Relaxed surfaces of Al4SnO8 (C2/m)

Miller indices refer to the conventional cell with roughly a = 18.4 Å, b = 3.0 Å, c = 9.8 Å, beta = 94.0°. A slab's termination, or an adsorbate's site, needn't be the most stable one. Unless it was free, the lattice is the bulk crystal's, which may come from another functional.

A (20-1) slab with H2O added as an adsorbate (32 Al, 2 H, 65 O and 8 Sn atoms), relaxed in r2SCAN with the first 28 atoms held:
107
Lattice="6.004 0 0 1.501 13.1148 0 0 0 27.6803" pbc="T T F"
O 1.498 0.775 5.888
O 4.5 0.776 5.887
O 2.998 11.511 6.283
O 6.001 11.512 6.283
Al 1.498 12.745 6.256
Al 4.499 12.746 6.256
O 2.998 8.506 7.015
O 5.999 8.507 7.015
O 2.999 6.138 7.349
O 6.001 6.138 7.349
Al 1.498 7.365 7.423
Al 4.5 7.365 7.422
Al 2.998 10.22 7.469
Al 6 10.22 7.469
O 2.999 3.068 7.61
O 6.001 3.068 7.61
Sn 1.497 1.646 7.77
Sn 4.5 1.647 7.769
O 2.999 0.308 7.984
O 6 0.308 7.983
Al 2.999 4.693 8.354
Al 6.001 4.693 8.354
O 1.497 10.434 8.411
O 4.499 10.434 8.411
O 1.497 7.586 9.234
O 4.499 7.586 9.234
O 1.498 4.748 9.29
O 4.5 4.748 9.29
O 1.497 1.868 9.879
O 4.5 1.868 9.879
Al 2.998 7.691 10.158
Al 6 7.691 10.159
O 2.999 12.107 10.415
O 6 12.107 10.414
Sn 1.497 10.75 10.488
Sn 4.499 10.748 10.488
O 2.998 9.374 10.672
O 6 9.374 10.672
Al 2.999 2.041 10.803
Al 6 2.041 10.804
O 2.998 6.203 11.141
O 6 6.203 11.142
Al 1.498 4.828 11.178
Al 4.499 4.828 11.178
O 2.998 3.715 11.334
O 6 3.714 11.336
O 2.998 0.845 12.118
O 6 0.847 12.123
Al 2.999 12.581 12.233
Al 5.999 12.581 12.233
O 1.497 11.458 12.44
O 4.499 11.455 12.441
O 1.497 7.815 12.734
O 4.499 7.812 12.739
Al 2.998 6.68 12.958
Al 6 6.68 12.959
O 1.497 5.309 13.066
O 4.498 5.308 13.067
O 1.499 2.439 13.843
O 4.495 2.438 13.844
Al 2.997 1.32 14
Al 5.999 1.326 13.994
O 3.008 13.06 14.051
O 5.99 13.06 14.051
Al 1.497 4.109 14.374
Al 4.498 4.108 14.374
O 3.007 9.915 14.527
O 5.991 9.915 14.527
Sn 1.497 8.545 14.68
Sn 4.499 8.53 14.694
O 2.994 7.176 14.766
O 6.004 7.177 14.766
Al 3.017 11.594 15.072
Al 5.98 11.594 15.072
O 2.998 4.286 15.3
O 6 4.287 15.299
O 2.997 1.409 15.893
O 6 1.421 15.869
O 1.496 11.694 15.954
O 4.498 11.706 16.032
Al 1.488 1.465 16.813
Al 4.506 1.465 16.812
O 1.496 8.825 16.763
O 4.498 8.837 16.778
O 1.496 5.846 17.191
O 4.498 5.847 17.189
Sn 2.997 4.509 17.401
Sn 5.999 4.51 17.402
O 1.495 3.087 17.572
O 4.499 3.087 17.572
Al 2.991 9.051 17.708
Al 6.005 9.051 17.708
Al 1.496 11.902 17.75
O 1.443 0.05 17.853
O 4.551 0.049 17.85
Al 4.499 11.898 17.914
O 2.966 10.758 18.171
O 6.032 10.758 18.172
Al 1.496 6.524 18.916
Al 4.498 6.526 18.915
O 2.995 7.754 18.893
O 6 7.754 18.894
O 2.997 5.373 19.288
O 5.998 5.374 19.289
O 4.491 12.42 19.854
H 3.723 13.014 19.865
H 5.263 13.006 19.895

A (20-1) slab with H2O added as an adsorbate (32 Al, 2 H, 65 O and 8 Sn atoms), relaxed in r2SCAN with the first 28 atoms held:
107
Lattice="6.004 0 0 1.501 13.1148 0 0 0 27.6803" pbc="T T F"
O 1.498 0.775 5.888
O 4.5 0.776 5.887
O 2.998 11.511 6.283
O 6.001 11.512 6.283
Al 1.498 12.745 6.256
Al 4.499 12.746 6.256
O 2.998 8.506 7.015
O 5.999 8.507 7.015
O 2.999 6.138 7.349
O 6.001 6.138 7.349
Al 1.498 7.365 7.423
Al 4.5 7.365 7.422
Al 2.998 10.22 7.469
Al 6 10.22 7.469
O 2.999 3.068 7.61
O 6.001 3.068 7.61
Sn 1.497 1.646 7.77
Sn 4.5 1.647 7.769
O 2.999 0.308 7.984
O 6 0.308 7.983
Al 2.999 4.693 8.354
Al 6.001 4.693 8.354
O 1.497 10.434 8.411
O 4.499 10.434 8.411
O 1.497 7.586 9.234
O 4.499 7.586 9.234
O 1.498 4.748 9.29
O 4.5 4.748 9.29
O 1.498 1.866 9.876
O 4.5 1.866 9.876
Al 2.998 7.688 10.16
Al 6 7.688 10.16
O 2.998 12.105 10.412
O 6 12.105 10.413
Sn 1.497 10.746 10.49
Sn 4.499 10.746 10.49
O 2.998 9.373 10.674
O 6 9.373 10.675
Al 2.999 2.042 10.799
Al 6.001 2.042 10.799
O 2.998 6.197 11.139
O 6.001 6.197 11.139
Al 1.498 4.824 11.177
Al 4.5 4.824 11.176
O 2.999 3.712 11.332
O 6.001 3.712 11.332
O 2.998 0.85 12.115
O 6.002 0.85 12.115
Al 2.998 12.596 12.222
Al 6 12.596 12.223
O 1.497 11.463 12.443
O 4.499 11.463 12.443
O 1.497 7.798 12.732
O 4.5 7.799 12.731
Al 2.999 6.666 12.956
Al 6 6.666 12.956
O 1.497 5.298 13.069
O 4.5 5.298 13.065
O 4.5 2.435 13.85
O 1.498 2.439 13.858
Al 2.998 1.323 14.005
Al 6.001 1.323 14.005
O 2.998 13.065 14.04
O 6 13.064 14.04
Al 1.498 4.11 14.392
Al 4.5 4.105 14.381
O 2.998 9.89 14.497
O 6.001 9.89 14.497
Sn 1.498 8.516 14.682
Sn 4.5 8.518 14.683
O 3 7.157 14.764
O 5.999 7.157 14.764
Al 2.998 11.572 15.016
Al 6.001 11.572 15.016
O 3.005 4.286 15.31
O 5.995 4.286 15.31
O 3 1.396 15.892
O 5.999 1.397 15.892
O 1.497 11.673 15.942
O 4.5 11.672 15.942
Al 1.498 1.451 16.826
Al 4.499 1.451 16.831
O 1.498 8.829 16.756
O 4.499 8.826 16.762
O 1.497 5.838 17.17
O 4.5 5.842 17.286
Sn 2.999 4.503 17.419
Sn 6 4.503 17.419
O 1.498 3.075 17.565
O 4.499 3.075 17.581
Al 2.997 9.029 17.703
Al 6.002 9.029 17.702
O 1.497 0.003 17.83
O 4.499 0.002 17.833
Al 1.497 11.887 17.753
Al 4.499 11.886 17.753
O 2.999 10.745 18.161
O 6 10.745 18.16
Al 1.497 6.52 18.885
O 2.977 7.738 18.885
O 6.023 7.737 18.884
Al 4.499 6.539 19.054
O 2.937 5.331 19.312
O 6.061 5.33 19.313
H 3.733 5.879 21.115
H 5.264 5.865 21.103
O 4.503 6.473 21.05

A (20-1) slab with NH3 added as an adsorbate (32 Al, 3 H, 1 N, 64 O and 8 Sn atoms), relaxed in r2SCAN with the first 28 atoms held:
108
Lattice="6.004 0 0 1.501 13.1148 0 0 0 27.6803" pbc="T T F"
O 1.498 0.775 5.888
O 4.5 0.776 5.887
O 2.998 11.511 6.283
O 6.001 11.512 6.283
Al 1.498 12.745 6.256
Al 4.499 12.746 6.256
O 2.998 8.506 7.015
O 5.999 8.507 7.015
O 2.999 6.138 7.349
O 6.001 6.138 7.349
Al 1.498 7.365 7.423
Al 4.5 7.365 7.422
Al 2.998 10.22 7.469
Al 6 10.22 7.469
O 2.999 3.068 7.61
O 6.001 3.068 7.61
Sn 1.497 1.646 7.77
Sn 4.5 1.647 7.769
O 2.999 0.308 7.984
O 6 0.308 7.983
Al 2.999 4.693 8.354
Al 6.001 4.693 8.354
O 1.497 10.434 8.411
O 4.499 10.434 8.411
O 1.497 7.586 9.234
O 4.499 7.586 9.234
O 1.498 4.748 9.29
O 4.5 4.748 9.29
O 1.497 1.861 9.875
O 4.502 1.861 9.874
Al 2.998 7.685 10.16
Al 6 7.683 10.163
O 2.996 12.103 10.417
O 5.999 12.103 10.417
Sn 1.496 10.744 10.494
Sn 4.497 10.744 10.493
O 2.996 9.371 10.678
O 5.999 9.37 10.68
Al 3 2.039 10.793
Al 6.001 2.043 10.798
O 2.996 6.19 11.128
O 5.999 6.189 11.14
Al 1.503 4.817 11.176
Al 4.498 4.817 11.175
O 3 3.705 11.319
O 6.002 3.709 11.332
O 3 0.849 12.111
O 6.003 0.858 12.12
Al 2.996 12.607 12.223
Al 5.996 12.606 12.223
O 1.495 11.467 12.452
O 4.496 11.463 12.45
O 1.498 7.784 12.725
O 4.493 7.783 12.725
Al 2.995 6.632 12.951
Al 5.997 6.634 12.958
O 1.52 5.291 13.061
O 4.479 5.292 13.06
O 1.516 2.444 13.873
O 4.487 2.445 13.871
Al 3.003 1.331 14.008
Al 6.004 1.346 14.014
O 3.002 13.069 14.038
O 5.993 13.07 14.038
Al 1.447 4.121 14.416
Al 4.552 4.122 14.412
O 2.998 9.871 14.493
O 5.997 9.875 14.487
Sn 1.494 8.506 14.656
Sn 4.499 8.504 14.656
O 2.996 7.138 14.772
O 5.999 7.149 14.759
Al 2.998 11.563 14.985
Al 5.999 11.564 14.985
O 3.001 4.346 15.343
O 6 4.333 15.292
O 3.002 1.401 15.905
O 6.001 1.355 15.891
O 1.497 11.638 15.913
O 4.499 11.649 15.917
O 4.504 8.736 16.75
Al 1.49 1.399 16.833
Al 4.51 1.401 16.836
O 1.492 8.736 16.75
Sn 3.002 4.305 17.349
O 1.513 2.943 17.691
O 4.474 2.929 17.729
Al 2.998 8.979 17.668
Al 6 8.997 17.68
Al 1.498 11.837 17.72
Al 4.499 11.842 17.726
O 2.994 13.052 17.816
O 6.007 13.059 17.824
O 1.535 5.442 18.109
O 4.471 5.443 18.1
O 2.999 10.688 18.122
O 6 10.705 18.118
Sn 6.012 4.127 18.709
O 2.998 7.76 18.918
O 6 7.859 19.007
Al 1.473 6.699 19.43
Al 4.522 6.696 19.426
O 5.997 5.757 20.137
H 5.754 1.99 20.156
N 6.181 2.898 20.311
O 2.996 6.105 20.494
H 5.724 3.323 21.111
H 2.982 5.378 21.12

A (20-1) slab with NH3 added as an adsorbate (32 Al, 3 H, 1 N, 64 O and 8 Sn atoms), relaxed in r2SCAN with the first 28 atoms held:
108
Lattice="6.004 0 0 1.501 13.1148 0 0 0 27.6803" pbc="T T F"
O 1.498 0.775 5.888
O 4.5 0.776 5.887
O 2.998 11.511 6.283
O 6.001 11.512 6.283
Al 1.498 12.745 6.256
Al 4.499 12.746 6.256
O 2.998 8.506 7.015
O 5.999 8.507 7.015
O 2.999 6.138 7.349
O 6.001 6.138 7.349
Al 1.498 7.365 7.423
Al 4.5 7.365 7.422
Al 2.998 10.22 7.469
Al 6 10.22 7.469
O 2.999 3.068 7.61
O 6.001 3.068 7.61
Sn 1.497 1.646 7.77
Sn 4.5 1.647 7.769
O 2.999 0.308 7.984
O 6 0.308 7.983
Al 2.999 4.693 8.354
Al 6.001 4.693 8.354
O 1.497 10.434 8.411
O 4.499 10.434 8.411
O 1.497 7.586 9.234
O 4.499 7.586 9.234
O 1.498 4.748 9.29
O 4.5 4.748 9.29
O 1.497 1.866 9.876
O 4.499 1.866 9.876
Al 2.998 7.688 10.16
Al 6 7.688 10.161
O 2.998 12.105 10.412
O 6 12.105 10.413
Sn 1.497 10.746 10.49
Sn 4.499 10.746 10.49
O 2.998 9.373 10.675
O 6 9.373 10.675
Al 2.998 2.042 10.799
Al 6 2.042 10.799
O 2.998 6.196 11.139
O 6.001 6.196 11.139
Al 1.498 4.823 11.178
Al 4.5 4.823 11.176
O 2.998 3.712 11.332
O 6 3.712 11.332
O 2.997 0.851 12.116
O 6.001 0.85 12.116
Al 2.998 12.597 12.222
Al 6 12.597 12.222
O 1.497 11.464 12.444
O 4.499 11.464 12.443
O 1.497 7.797 12.73
O 4.499 7.798 12.731
Al 2.999 6.663 12.955
Al 6 6.663 12.956
O 1.497 5.296 13.069
O 4.499 5.297 13.065
O 1.497 2.439 13.861
O 4.499 2.435 13.853
Al 2.997 1.324 14.007
Al 6 1.324 14.007
O 2.998 13.065 14.04
O 6 13.064 14.04
Al 1.497 4.111 14.396
Al 4.498 4.105 14.384
O 2.999 9.889 14.493
O 5.999 9.889 14.494
Sn 1.497 8.517 14.678
Sn 4.499 8.516 14.683
O 2.999 7.157 14.762
O 5.999 7.157 14.763
Al 2.998 11.571 15.013
Al 6 11.571 15.013
O 3.004 4.287 15.313
O 5.994 4.287 15.313
O 2.999 1.394 15.894
O 5.998 1.394 15.894
O 1.497 11.67 15.94
O 4.499 11.669 15.94
O 1.497 8.832 16.75
Al 1.496 1.454 16.828
Al 4.498 1.453 16.832
O 4.499 8.825 16.764
O 1.496 5.841 17.172
O 4.498 5.849 17.292
Sn 2.999 4.509 17.425
Sn 5.997 4.509 17.424
O 1.496 3.078 17.568
O 4.498 3.075 17.583
Al 2.995 9.024 17.702
Al 6.003 9.023 17.701
Al 1.497 11.885 17.749
Al 4.499 11.885 17.749
O 1.497 0.002 17.831
O 4.499 0.001 17.834
O 2.998 10.743 18.166
O 5.999 10.742 18.166
Al 1.496 6.517 18.887
O 2.961 7.751 18.901
O 6.037 7.751 18.901
Al 4.492 6.501 19.098
O 2.944 5.337 19.317
O 6.052 5.334 19.316
N 4.529 6.792 21.108
H 4.899 7.699 21.366
H 5.142 6.068 21.471
H 3.616 6.672 21.527

A (20-1) slab with NH3 added as an adsorbate (32 Al, 3 H, 1 N, 64 O and 8 Sn atoms), relaxed in r2SCAN with the first 28 atoms held:
108
Lattice="6.004 0 0 1.501 13.1148 0 0 0 27.6803" pbc="T T F"
O 1.498 0.775 5.888
O 4.5 0.776 5.887
O 2.998 11.511 6.283
O 6.001 11.512 6.283
Al 1.498 12.745 6.256
Al 4.499 12.746 6.256
O 2.998 8.506 7.015
O 5.999 8.507 7.015
O 2.999 6.138 7.349
O 6.001 6.138 7.349
Al 1.498 7.365 7.423
Al 4.5 7.365 7.422
Al 2.998 10.22 7.469
Al 6 10.22 7.469
O 2.999 3.068 7.61
O 6.001 3.068 7.61
Sn 1.497 1.646 7.77
Sn 4.5 1.647 7.769
O 2.999 0.308 7.984
O 6 0.308 7.983
Al 2.999 4.693 8.354
Al 6.001 4.693 8.354
O 1.497 10.434 8.411
O 4.499 10.434 8.411
O 1.497 7.586 9.234
O 4.499 7.586 9.234
O 1.498 4.748 9.29
O 4.5 4.748 9.29
O 1.499 1.865 9.88
O 4.5 1.865 9.88
Al 2.998 7.691 10.158
Al 6 7.691 10.158
O 2.997 12.107 10.417
O 6 12.107 10.417
Sn 1.496 10.748 10.489
Sn 4.498 10.749 10.489
O 2.998 9.374 10.671
O 5.999 9.374 10.671
Al 3 2.037 10.806
Al 6.001 2.037 10.805
O 2.998 6.201 11.14
O 6.001 6.201 11.141
Al 1.498 4.826 11.176
Al 4.5 4.826 11.176
O 2.999 3.712 11.335
O 6.001 3.712 11.334
O 3 0.844 12.127
O 6.002 0.843 12.122
Al 2.995 12.578 12.237
Al 6 12.578 12.237
O 1.496 11.452 12.443
O 4.498 11.454 12.441
O 1.497 7.81 12.736
O 4.499 7.813 12.73
Al 2.997 6.678 12.956
Al 6 6.678 12.956
O 1.498 5.306 13.066
O 4.5 5.308 13.066
O 1.496 2.435 13.846
O 4.502 2.436 13.846
Al 3 1.322 13.999
Al 6.001 1.317 14.004
O 2.987 13.057 14.057
O 6.01 13.057 14.057
Al 1.498 4.105 14.372
Al 4.501 4.106 14.372
O 2.988 9.915 14.53
O 6.01 9.915 14.53
Sn 1.497 8.529 14.69
Sn 4.499 8.545 14.674
O 3.002 7.176 14.763
O 5.995 7.176 14.763
Al 2.976 11.593 15.084
Al 6.023 11.593 15.084
O 2.999 4.287 15.299
O 6.001 4.286 15.3
O 2.999 1.421 15.876
O 6 1.412 15.896
O 1.497 11.7 16.048
O 4.5 11.687 15.959
Al 1.504 1.459 16.818
Al 4.493 1.459 16.82
O 1.497 8.827 16.777
O 4.499 8.81 16.757
O 1.497 5.845 17.189
O 4.5 5.844 17.191
Sn 2.999 4.506 17.399
Sn 6 4.505 17.399
O 1.498 3.086 17.575
O 4.499 3.086 17.575
Al 3.006 9.049 17.699
Al 5.992 9.049 17.7
O 1.544 0.041 17.848
O 4.454 0.041 17.849
Al 4.499 11.903 17.752
Al 1.494 11.931 17.944
O 3.042 10.746 18.184
O 5.956 10.745 18.184
Al 1.497 6.525 18.908
Al 4.5 6.523 18.911
O 2.999 7.76 18.9
O 6 7.758 18.899
O 2.998 5.377 19.289
O 6.001 5.376 19.288
N 1.509 12.231 19.973
H 2.132 12.999 20.192
H 6.594 12.46 20.329
H 1.844 11.402 20.451

A (20-1) slab (32 Al, 64 O and 8 Sn atoms), relaxed in r2SCAN with the first 28 atoms held:
104
Lattice="6.004 0 0 1.501 13.1148 0 0 0 27.6803" pbc="T T F"
O 1.498 0.775 5.888
O 4.5 0.776 5.887
O 2.998 11.511 6.283
O 6.001 11.512 6.283
Al 1.498 12.745 6.256
Al 4.499 12.746 6.256
O 2.998 8.506 7.015
O 5.999 8.507 7.015
O 2.999 6.138 7.349
O 6.001 6.138 7.349
Al 1.498 7.365 7.423
Al 4.5 7.365 7.422
Al 2.998 10.22 7.469
Al 6 10.22 7.469
O 2.999 3.068 7.61
O 6.001 3.068 7.61
Sn 1.497 1.646 7.77
Sn 4.5 1.647 7.769
O 2.999 0.308 7.984
O 6 0.308 7.983
Al 2.999 4.693 8.354
Al 6.001 4.693 8.354
O 1.497 10.434 8.411
O 4.499 10.434 8.411
O 1.497 7.586 9.234
O 4.499 7.586 9.234
O 1.498 4.748 9.29
O 4.5 4.748 9.29
O 1.497 1.866 9.877
O 4.5 1.866 9.876
Al 2.998 7.688 10.159
Al 6 7.688 10.16
O 2.998 12.104 10.413
O 6 12.104 10.413
Sn 1.497 10.745 10.491
Sn 4.499 10.745 10.491
O 2.998 9.372 10.674
O 6 9.372 10.675
Al 2.999 2.042 10.8
Al 6 2.042 10.8
O 2.998 6.198 11.14
O 6.001 6.198 11.14
Al 1.498 4.825 11.177
Al 4.5 4.825 11.177
O 2.999 3.712 11.332
O 6.001 3.712 11.332
O 2.998 0.848 12.115
O 6.001 0.848 12.115
Al 2.998 12.594 12.223
Al 6 12.594 12.223
O 1.497 11.461 12.443
O 4.499 11.461 12.444
O 1.498 7.8 12.736
O 4.5 7.8 12.736
Al 2.999 6.668 12.957
Al 6.001 6.668 12.958
O 1.497 5.299 13.066
O 4.499 5.299 13.066
O 1.497 2.434 13.85
O 4.499 2.434 13.849
Al 2.998 1.322 14.004
Al 6 1.322 14.004
O 2.998 13.063 14.041
O 6 13.063 14.041
Al 1.497 4.105 14.382
Al 4.499 4.105 14.381
O 2.999 9.89 14.505
O 6.001 9.89 14.505
Sn 1.498 8.517 14.688
Sn 4.5 8.517 14.688
O 2.999 7.158 14.767
O 6.001 7.158 14.767
Al 2.999 11.574 15.022
Al 6.001 11.574 15.022
O 2.999 4.281 15.305
O 6 4.281 15.305
O 2.999 1.399 15.891
O 6 1.399 15.891
O 1.498 11.675 15.948
O 4.5 11.675 15.948
Al 1.497 1.453 16.827
Al 4.499 1.453 16.828
O 1.498 8.827 16.768
O 4.5 8.828 16.768
O 1.498 5.837 17.197
O 4.499 5.837 17.196
Sn 2.999 4.499 17.411
Sn 6 4.5 17.412
O 1.497 3.078 17.569
O 4.499 3.078 17.571
Al 2.999 9.04 17.71
Al 6.001 9.04 17.71
O 1.497 0.008 17.831
O 4.5 0.008 17.832
Al 1.497 11.896 17.759
Al 4.499 11.895 17.759
O 2.998 10.753 18.166
O 6.001 10.753 18.166
Al 1.498 6.513 18.924
Al 4.499 6.515 18.924
O 2.999 7.748 18.895
O 6 7.748 18.896
O 2.998 5.37 19.294
O 6.001 5.37 19.293
